Relaxed structures: Y3SiF5

One point defect at a time was put into Y3SiF5: F vacancy (2-fold site); F vacancy (3-fold site); Y vacancy. The perfect cell has 27 atoms. Its lattice was held, and the atoms relaxed.

A neutral F vacancy (2-fold site) in Y3SiF5 (P-62m), 27-atom cell, spin-polarized, relaxed in PBEsol (VASP):
26
Lattice="-3.424 5.9305 3.7984 -3.424 -5.9305 3.7984 6.8479 0 3.7984" pbc="T T T"
Y -1.11 -1.923 1.752
Y 2.204 0.073 1.9
Y -1.039 1.945 1.9
Si -0.105 -0.181 3.813
F 3.256 0.053 3.793
F -1.582 2.846 3.793
F 1.679 2.908 3.863
Y 2.364 -3.97 5.7
F 0.055 -3.91 5.695
F -3.413 -1.907 5.695
F 3.457 -1.91 5.716
Y 2.225 0.027 5.691
Y -4.62 0.063 5.7
Y -1.09 1.94 5.691
F -3.383 2.039 5.716
F 3.47 1.995 5.689
F -0.008 4.002 5.689
Y 2.284 3.956 5.698
Y -1.143 -1.98 5.825
F 1.844 -3.077 7.603
Si -0.044 -0.076 7.603
F -3.587 0.058 7.603
F 3.235 0.092 7.595
F -1.538 2.848 7.595
F 1.688 2.924 7.551
Si 3.394 5.879 7.574

A neutral F vacancy (3-fold site) in Y3SiF5 (P-62m), 27-atom cell, spin-polarized, relaxed in PBEsol (VASP):
{"group": "R3", "cell": {"a": 11.861, "c": 11.395}, "sites": [["F", "3a", 0, 0, 0.1661], ["F", "3a", 0, 0, 0.834], ["F", "9b", 0.0026, 0.3345, 0.5], ["F", "9b", 0.1714, 0.0115, 0.3338], ["F", "9b", 0.1718, 0.0125, 0.6668], ["F", "9b", 0.1722, 0.0115, 0.9994], ["Si", "9b", 0.0016, 0.6668, 0.6667], ["Y", "9b", 0.2191, 0.7759, 0.4998], ["Y", "9b", 0.2196, 0.7756, 0.1667], ["Y", "9b", 0.2216, 0.7777, 0.8335]]}

A neutral Y vacancy in Y3SiF5 (P-62m), 27-atom cell, spin-polarized, relaxed in PBEsol (VASP):
26
Lattice="-3.424 5.9305 3.7984 -3.424 -5.9305 3.7984 6.8479 0 3.7984" pbc="T T T"
Si -0.098 -0.156 0.634
Y 2.539 0.18 1.854
Y -1.125 2.296 1.854
Y -1.272 -2.19 2.088
F -2.328 -4.019 2.664
Si 0.022 0.052 3.133
F 3.347 0.316 3.867
F -1.411 3.063 3.867
F 1.216 2.119 5.205
F 0.221 -3.944 5.459
Y 2.399 -3.895 5.545
F -3.537 -1.774 5.459
Y -4.584 0.136 5.545
F 3.366 -1.76 5.696
Y 2.185 0.187 5.663
F -3.218 2.041 5.696
Y -0.942 1.993 5.663
F 3.562 2.213 5.827
F 0.124 4.197 5.827
Y 2.325 4.04 6.049
F 1.845 -3.125 7.436
F -3.64 0.042 7.436
F 3.303 0.254 7.479
F -1.443 2.994 7.479
Si -0.134 -0.22 7.692
F 1.628 2.833 7.786
